Relaxed point defects in PdAsSb (P213)

Each is one defect in a periodic cell, named by the atoms that it adds and removes. Nearby atoms may have rearranged, and its site needn't be the most stable one. Unless it was free, the lattice is the bulk crystal's, which may come from another functional.

One interstitial H atom (As16HPd16Sb16), relaxed in r2SCAN+rVV10 with the lattice free:
49
Lattice="-6.2311 -6.2339 -6.2349 -6.2809 -6.2533 6.3041 -6.2733 6.2955 -6.2543" pbc="T T T"
Sb -11.761 -0.666 -10.1
Pd -12.453 -3.111 -9.306
As -11.726 -2.271 -7.019
Sb -10.141 0.79 -7.013
Pd -6.312 -0.025 -6.298
Pd -9.446 -3.024 -6.188
As -8.608 -6.982 -5.458
Sb -13.202 -3.814 -5.504
Sb -7.03 -3.83 -5.489
As -8.627 -0.716 -5.474
Sb -7.028 2.414 -5.501
As -15.985 -3.936 -3.952
As -10.179 -3.869 -3.885
Sb -5.546 -0.733 -3.858
As -3.931 2.365 -3.902
Sb -11.773 -6.978 -3.836
Sb -11.803 -0.688 -3.847
H -4.981 -3.909 -3.667
Pd -9.341 -6.172 -3.156
Pd -9.361 0.108 -3.172
Pd -15.542 -6.206 -3.127
Pd -12.467 -3.13 -3.031
Pd -6.371 -3.118 -2.993
Sb -8.623 -8.608 -2.381
As -7.042 0.815 -2.352
Sb -14.897 -8.628 -2.318
As -13.256 -5.456 -2.297
As -7.053 -5.465 -2.32
Sb -8.757 -2.318 -2.318
Sb -2.322 -2.311 -2.323
Sb -3.898 0.763 -0.755
As -11.746 -8.589 -0.692
Sb -10.159 -5.491 -0.711
As -11.785 -2.307 -0.707
As -5.537 -2.324 -0.741
Sb -10.172 0.783 -0.737
Pd -0.064 -0.035 -0.053
Pd -9.389 -9.298 0.043
Pd -6.315 -6.284 -0.031
Pd -6.338 -0.03 -0.042
Pd -9.49 -3.054 0.112
Pd -3.2 -3.062 0.056
As -8.621 -6.993 0.799
Sb -7.035 -3.855 0.784
As -8.644 -0.754 0.784
As -3.924 -3.892 2.355
Pd -9.367 -6.188 3.11
Pd -6.225 -3.175 3.22
As -7.046 -5.471 3.941
